Relaxed surfaces of IrCu3 (R-3m)

Miller indices refer to the conventional cell with roughly a = 2.6 Å, c = 25.2 Å. A slab's termination, or an adsorbate's site, needn't be the most stable one. Unless it was free, the lattice is the bulk crystal's, which may come from another functional.

A (10-14) slab (21 Cu and 7 Ir atoms), relaxed in r2SCAN:
28
Lattice="2.6227 0 0 0 8.8711 0 0 0 27.1825" pbc="T T F"
Ir 1.311 6.697 7.138
Cu 0 0.116 7.225
Cu 0 4.468 7.287
Cu 1.311 2.302 7.377
Cu 1.311 0.778 9.333
Ir 0 7.32 9.282
Cu 0 2.951 9.407
Cu 1.311 5.07 9.386
Ir 1.311 8.108 11.431
Cu 0 1.533 11.459
Cu 1.311 3.681 11.499
Cu 0 5.828 11.483
Ir 0 0 13.591
Cu 1.311 2.285 13.585
Cu 0 4.436 13.591
Cu 1.311 6.586 13.597
Cu 0 3.043 15.699
Cu 1.311 5.19 15.684
Cu 0 7.338 15.723
Ir 1.311 0.763 15.752
Cu 1.311 3.801 17.796
Cu 0 5.92 17.776
Cu 1.311 8.093 17.85
Ir 0 1.552 17.9
Cu 1.311 6.569 19.806
Cu 0 4.403 19.896
Ir 1.311 2.174 20.045
Cu 0 8.755 19.957

A (01-18) slab (21 Cu and 7 Ir atoms), relaxed in r2SCAN:
28
Lattice="2.6227 0 0 0 10.3059 0 0 0 25.4375" pbc="T T F"
Ir 0 7.639 7.19
Cu 0 4.846 7.283
Cu 0 2.328 7.401
Cu 0 10.153 7.386
Cu 1.311 3.611 9.045
Ir 1.311 6.294 8.974
Cu 1.311 1.077 9.124
Cu 1.311 8.88 9.117
Cu 0 2.302 10.874
Ir 0 4.968 10.858
Cu 0 7.577 10.923
Cu 0 10.085 10.919
Cu 1.311 0.994 12.694
Ir 1.311 3.631 12.719
Cu 1.311 6.269 12.743
Cu 1.311 8.784 12.719
Cu 0 7.484 14.518
Cu 0 9.992 14.514
Ir 0 2.294 14.58
Cu 0 4.961 14.563
Cu 1.311 6.185 16.314
Cu 1.311 8.689 16.32
Cu 1.311 3.651 16.393
Ir 1.311 0.969 16.464
Cu 0 4.935 18.037
Cu 0 7.415 18.052
Cu 0 2.417 18.154
Ir 0 9.93 18.247

A (0001) slab (6 Cu and 2 Ir atoms), relaxed in r2SCAN with the first 4 atoms held:
8
Lattice="2.6227 0 0 -1.3114 2.2713 0 0 0 28.9896" pbc="T T F"
Ir 1.311 0.757 11.329
Cu 0 0 13.491
Cu 0 1.514 15.498
Cu 1.311 0.757 17.505
Cu 0 0 7.205
Cu 0 1.514 9.168
Ir 0 0 19.671
Cu 0 1.514 21.809

A (1 0 -1 22) slab (33 Cu and 11 Ir atoms), relaxed in r2SCAN:
44
Lattice="2.6227 0 0 0 18.627 0 0 0 25.3649" pbc="T T F"
Cu 0 3.003 7.418
Ir 1.311 8.358 7.704
Cu 0 18.047 7.761
Cu 0 14.358 8.005
Cu 1.311 4.925 8.298
Cu 1.311 1.353 8.685
Ir 0 10.355 8.656
Cu 1.311 16.308 8.945
Cu 0 6.813 9.231
Ir 1.311 12.522 9.287
Cu 0 3.359 9.803
Cu 0 18.346 10.122
Cu 1.311 8.8 10.286
Ir 0 14.544 10.515
Cu 1.311 5.326 10.803
Cu 0 10.908 11.135
Cu 1.311 1.726 11.173
Ir 1.311 16.59 11.581
Cu 0 7.271 11.792
Cu 1.311 12.892 12.049
Cu 0 3.74 12.258
Ir 0 0 12.682
Cu 1.311 9.313 12.682
Cu 0 14.887 13.107
Cu 1.311 5.735 13.316
Cu 0 11.356 13.573
Ir 1.311 2.037 13.784
Cu 0 7.719 14.23
Cu 1.311 16.901 14.191
Cu 1.311 13.301 14.562
Ir 0 4.083 14.85
Cu 1.311 9.827 15.079
Cu 0 0.281 15.243
Cu 0 15.268 15.562
Ir 1.311 6.105 16.078
Cu 0 11.814 16.134
Cu 1.311 2.319 16.419
Ir 0 8.272 16.709
Cu 1.311 17.274 16.679
Cu 1.311 13.702 17.067
Cu 0 4.269 17.36
Cu 0 0.58 17.604
Ir 1.311 10.269 17.66
Cu 0 15.624 17.946

A (2 0 -2 11) slab (66 Cu and 22 Ir atoms), relaxed in r2SCAN:
88
Lattice="2.6227 0 0 0 37.2805 0 0 0 25.4962" pbc="T T F"
Cu 1.311 9.163 7.436
Cu 0 11.299 7.433
Cu 0 27.757 7.51
Ir 0 6.885 7.622
Ir 1.311 25.502 7.628
Cu 1.311 4.691 8.02
Cu 0 23.312 8.016
Cu 1.311 21.181 8.337
Cu 0 2.558 8.37
Cu 0 19 8.426
Cu 1.311 0.373 8.468
Ir 1.311 16.724 8.605
Ir 0 35.373 8.65
Cu 0 14.507 8.916
Cu 1.311 33.164 9.014
Cu 1.311 12.374 9.253
Cu 0 30.991 9.286
Cu 1.311 28.824 9.402
Cu 0 10.132 9.496
Ir 1.311 7.789 9.667
Ir 0 26.442 9.676
Cu 0 5.557 10.027
Cu 1.311 24.202 10.028
Cu 1.311 3.45 10.308
Cu 0 22.082 10.278
Cu 0 1.284 10.491
Cu 1.311 19.908 10.452
Ir 0 17.598 10.672
Ir 1.311 36.257 10.714
Cu 1.311 15.356 10.964
Cu 0 34.019 11.026
Cu 0 13.252 11.232
Cu 1.311 31.892 11.25
Cu 1.311 11.115 11.473
Cu 0 29.743 11.46
Ir 0 8.816 11.726
Ir 1.311 27.481 11.711
Cu 1.311 6.552 12.015
Cu 0 25.207 12.015
Cu 0 4.42 12.285
Cu 1.311 23.062 12.258
Cu 1.311 2.283 12.515
Cu 0 20.91 12.471
Ir 1.311 18.633 12.726
Ir 0 0.007 12.77
Cu 0 16.357 12.981
Cu 1.311 35.011 13.025
Cu 1.311 14.22 13.212
Cu 0 32.859 13.238
Cu 0 12.089 13.481
Cu 1.311 30.713 13.481
Ir 1.311 9.824 13.77
Ir 0 28.44 13.785
Cu 0 7.526 14.024
Cu 1.311 26.177 14.037
Cu 0 24.029 14.246
Cu 1.311 5.389 14.264
Cu 0 3.284 14.532
Cu 1.311 21.902 14.47
Ir 1.311 1.042 14.825
Ir 0 19.663 14.782
Cu 1.311 17.356 15.005
Cu 0 36.012 15.044
Cu 0 15.191 15.188
Cu 1.311 33.838 15.219
Cu 1.311 13.083 15.469
Cu 0 31.719 15.468
Ir 0 10.851 15.829
Ir 1.311 29.479 15.82
Cu 1.311 8.509 16.001
Cu 0 27.096 16.094
Cu 0 6.266 16.243
Cu 1.311 24.93 16.211
Cu 0 22.757 16.483
Cu 1.311 4.133 16.581
Ir 1.311 20.547 16.847
Ir 0 1.916 16.892
Cu 0 18.267 17.028
Cu 1.311 16.082 17.126
Cu 1.311 36.92 17.07
Cu 0 34.74 17.159
Cu 0 13.949 17.476
Cu 1.311 32.609 17.48
Ir 1.311 11.755 17.875
Ir 0 30.419 17.868
Cu 1.311 28.163 17.987
Cu 1.311 7.341 18.064
Cu 0 9.477 18.06

A (2 0 -2 11) slab (33 Cu and 11 Ir atoms), relaxed in r2SCAN with the first 16 atoms held:
44
Lattice="2.6227 0 0 -1.3114 18.6402 0 0 0 25.277" pbc="T T F"
Ir 0 17.625 10.716
Cu 1.311 15.353 11.005
Cu 0 13.219 11.224
Cu 1.311 11.086 11.443
Ir 0 8.813 11.732
Cu 1.311 6.54 12.021
Cu 0 4.406 12.24
Cu 1.311 2.273 12.459
Ir 0 0 12.748
Cu 0 16.367 13.037
Cu 1.311 14.234 13.256
Cu 0 12.1 13.475
Ir 1.311 9.828 13.764
Cu 0 7.555 14.053
Cu 1.311 5.421 14.272
Cu 0 3.288 14.491
Cu 1.311 9.154 7.427
Cu -0.001 11.285 7.419
Ir 0 6.884 7.62
Cu 1.311 4.686 7.997
Cu 0 2.546 8.327
Cu 1.311 0.36 8.444
Ir 1.311 16.73 8.653
Cu 0 14.512 8.953
Cu 1.311 12.367 9.233
Cu -0.001 10.117 9.482
Ir 1.311 7.786 9.671
Cu 0 5.556 10.011
Cu 1.311 3.442 10.262
Cu 0 1.281 10.455
Ir 1.312 1.052 14.799
Cu 1.312 17.386 15.038
Cu 0 15.211 15.231
Cu 1.312 13.093 15.473
Ir 0 10.851 15.81
Cu 1.312 8.477 16.091
Cu 0 6.317 16.231
Cu 1.311 4.148 16.505
Ir 0 1.937 16.863
Cu 0 18.303 17.053
Cu 1.312 16.122 17.162
Cu 0 13.986 17.487
Ir 1.311 11.792 17.86
Cu 0.001 9.54 17.98

A (10-11) slab (42 Cu and 14 Ir atoms), relaxed in r2SCAN:
56
Lattice="2.6227 0 0 0 16.7449 0 0 0 30.1543" pbc="T T F"
Cu 0 12.739 7.528
Cu 1.311 14.775 7.856
Cu 0 6.313 8.011
Ir 0 0.176 8.28
Ir 1.311 8.48 8.263
Cu 0 10.648 8.833
Cu 1.311 2.324 8.908
Cu 0 4.341 9.534
Cu 1.311 12.697 9.577
Cu 1.311 6.375 10.102
Cu 0 14.763 10.056
Ir 1.311 0.209 10.517
Ir 0 8.592 10.509
Cu 0 2.445 11.137
Cu 1.311 10.811 11.134
Cu 1.311 4.504 11.759
Cu 0 12.883 11.756
Cu 0 6.588 12.288
Cu 1.311 14.963 12.272
Ir 0 0.435 12.795
Ir 1.311 8.803 12.791
Cu 1.311 2.638 13.401
Cu 0 11.009 13.397
Cu 0 4.71 13.971
Cu 1.311 13.083 13.962
Cu 1.311 6.779 14.518
Cu 0 15.15 14.511
Ir 1.311 0.616 15.077
Ir 0 8.989 15.077
Cu 0 2.828 15.644
Cu 1.311 11.199 15.636
Cu 1.311 4.894 16.193
Cu 0 13.267 16.183
Cu 0 6.968 16.757
Cu 1.311 15.339 16.753
Ir 0 0.798 17.359
Ir 1.311 9.174 17.364
Cu 1.311 3.014 17.882
Cu 0 11.389 17.866
Cu 0 5.095 18.398
Cu 1.311 13.474 18.395
Cu 1.311 7.166 19.02
Cu 0 15.532 19.017
Ir 1.311 1.023 19.638
Ir 0 9.385 19.645
Cu 0 3.214 20.099
Cu 1.311 11.603 20.052
Cu 1.311 5.28 20.578
Cu 0 13.636 20.621
Cu 1.311 15.653 21.247
Cu 0 7.329 21.322
Ir 0 1.056 21.874
Ir 1.311 9.497 21.891
Cu 0 11.664 22.143
Cu 1.311 3.202 22.299
Cu 0 5.238 22.626

A (01-12) slab (21 Cu and 7 Ir atoms), relaxed in r2SCAN:
28
Lattice="2.6227 0 0 0 8.4745 0 0 0 29.9914" pbc="T T F"
Cu 0 6.102 7.478
Ir 1.311 8.125 8.278
Cu 0 3.831 8.499
Cu 0 1.577 9.409
Cu 1.311 5.634 9.515
Ir 0 7.658 10.486
Cu 1.311 3.377 10.609
Cu 1.311 1.162 11.668
Cu 0 5.254 11.687
Ir 1.311 7.262 12.74
Cu 0 3.006 12.798
Cu 0 0.767 13.897
Cu 1.311 4.863 13.882
Cu 1.311 2.614 14.996
Ir 0 6.851 14.996
Cu 1.311 0.365 16.109
Cu 0 4.461 16.094
Cu 0 2.222 17.193
Ir 1.311 6.44 17.252
Cu 1.311 4.066 18.324
Cu 0 8.448 18.305
Cu 1.311 1.851 19.383
Ir 0 6.045 19.505
Cu 1.311 8.068 20.477
Cu 0 3.651 20.582
Cu 0 1.397 21.492
Ir 1.311 5.578 21.714
Cu 0 7.6 22.513

A (20-25) slab (60 Cu and 20 Ir atoms), relaxed in r2SCAN:
80
Lattice="2.6227 0 0 0 34.2011 0 0 0 25.395" pbc="T T F"
Cu 0 12.596 7.466
Cu 1.311 14.667 7.558
Cu 0 31.748 7.722
Ir 1.311 33.938 7.718
Ir 0 16.853 7.754
Cu 0 1.944 8.076
Cu 1.311 19.064 8.112
Cu 1.311 4.048 8.463
Cu 0 21.169 8.505
Cu 0 6.171 8.596
Cu 1.311 23.293 8.634
Ir 1.311 8.377 8.719
Ir 0 25.503 8.763
Cu 0 10.624 8.985
Cu 1.311 27.738 9.08
Cu 0 29.859 9.418
Cu 1.311 12.762 9.498
Cu 0 14.889 9.742
Cu 1.311 31.957 9.786
Ir 0 0.01 9.944
Ir 1.311 17.13 9.978
Cu 1.311 2.299 10.25
Cu 0 19.412 10.29
Cu 0 4.433 10.551
Cu 1.311 21.538 10.594
Cu 1.311 6.545 10.747
Cu 0 23.638 10.792
Ir 0 8.797 10.925
Ir 1.311 25.879 10.975
Cu 1.311 11.071 11.263
Cu 0 28.172 11.263
Cu 0 13.214 11.625
Cu 1.311 30.299 11.618
Cu 1.311 15.352 11.92
Cu 0 32.448 11.928
Ir 1.311 0.504 12.181
Ir 0 17.615 12.218
Cu 0 2.772 12.436
Cu 1.311 19.873 12.482
Cu 1.311 4.906 12.673
Cu 0 22.002 12.722
Cu 0 7.035 12.913
Cu 1.311 24.136 12.959
Ir 1.311 9.293 13.177
Ir 0 26.403 13.214
Cu 0 11.556 13.475
Cu 1.311 28.661 13.467
Cu 1.311 13.694 13.77
Cu 0 30.809 13.777
Cu 0 15.837 14.132
Cu 1.311 32.937 14.132
Ir 0 1.029 14.42
Ir 1.311 18.11 14.47
Cu 1.311 3.27 14.603
Cu 0 20.363 14.648
Cu 0 5.37 14.801
Cu 1.311 22.475 14.844
Cu 1.311 7.496 15.105
Cu 0 24.609 15.145
Ir 0 9.778 15.417
Ir 1.311 26.897 15.451
Cu 0 29.152 15.609
Cu 1.311 12.019 15.653
Cu 0 14.146 15.897
Cu 1.311 31.25 15.977
Cu 0 33.371 16.315
Cu 1.311 16.284 16.41
Ir 1.311 1.405 16.632
Ir 0 18.531 16.676
Cu 0 3.615 16.761
Cu 1.311 20.737 16.799
Cu 1.311 5.739 16.89
Cu 0 22.86 16.932
Cu 0 7.844 17.283
Cu 1.311 24.964 17.319
Ir 1.311 10.055 17.641
Ir 0 27.171 17.677
Cu 1.311 29.361 17.673
Cu 0 12.241 17.837
Cu 1.311 14.312 17.929

A (0 1 -1 23) slab (66 Cu and 22 Ir atoms), relaxed in r2SCAN:
88
Lattice="2.6227 0 0 0 38.614 0 0 0 25.1102" pbc="T T F"
Ir 0 0.058 7.323
Cu 1.311 4.131 7.748
Cu 0 8.357 7.847
Cu 0 23.366 7.753
Cu 1.311 27.632 7.809
Cu 0 32.005 7.829
Cu 1.311 12.723 7.871
Ir 0 17.349 8.18
Ir 1.311 36.666 8.238
Cu 0 2.213 8.573
Cu 1.311 21.451 8.62
Cu 1.311 6.413 8.717
Cu 0 10.731 8.707
Cu 0 25.678 8.676
Cu 1.311 30.007 8.681
Ir 0 34.522 8.89
Ir 1.311 15.306 9.002
Cu 0 19.507 9.463
Cu 1.311 0.267 9.59
Cu 0 4.461 9.775
Cu 1.311 8.758 9.821
Cu 1.311 23.741 9.758
Cu 0 28.021 9.784
Ir 1.311 32.46 9.944
Ir 0 13.204 9.967
Cu 1.311 17.533 10.422
Cu 0 36.802 10.46
Cu 0 21.705 10.726
Cu 1.311 2.459 10.767
Cu 0 6.727 10.841
Cu 1.311 25.993 10.807
Ir 1.311 11.136 10.972
Ir 0 30.385 10.953
Cu 1.311 34.746 11.215
Cu 0 15.474 11.297
Cu 0 0.442 11.744
Cu 1.311 19.723 11.665
Cu 1.311 4.706 11.89
Cu 0 23.963 11.865
Ir 1.311 28.342 12.017
Ir 0 9.088 12.051
Cu 0 32.707 12.215
Cu 1.311 13.439 12.257
Cu 0 17.693 12.555
Cu 1.311 37 12.555
Cu 0 2.679 12.895
Cu 1.311 21.947 12.853
Ir 1.311 7.044 13.093
Ir 0 26.299 13.059
Cu 0 11.423 13.246
Cu 1.311 30.68 13.22
Cu 1.311 15.663 13.445
Cu 0 34.945 13.367
Cu 0 19.912 13.814
Cu 1.311 0.64 13.895
Ir 1.311 24.25 14.139
Ir 0 5.001 14.157
Cu 1.311 9.394 14.303
Cu 0 28.659 14.269
Cu 1.311 32.927 14.343
Cu 0 13.681 14.384
Cu 0 37.198 14.65
Cu 1.311 17.853 14.688
Ir 0 22.182 15.144
Ir 1.311 2.926 15.166
Cu 0 7.366 15.326
Cu 1.311 26.628 15.289
Cu 0 30.926 15.335
Cu 1.311 11.646 15.352
Cu 1.311 35.12 15.52
Cu 0 15.88 15.647
Ir 1.311 20.08 16.109
Ir 0 0.864 16.22
Cu 1.311 5.379 16.429
Cu 0 9.708 16.434
Cu 0 24.656 16.403
Cu 1.311 28.973 16.393
Cu 1.311 13.935 16.49
Cu 0 33.173 16.537
Ir 0 18.038 16.93
Ir 1.311 37.335 16.873
Cu 1.311 22.663 17.24
Cu 0 3.381 17.281
Cu 1.311 7.754 17.301
Cu 0 27.029 17.264
Cu 0 12.021 17.357
Cu 1.311 31.255 17.362
Ir 0 35.328 17.787
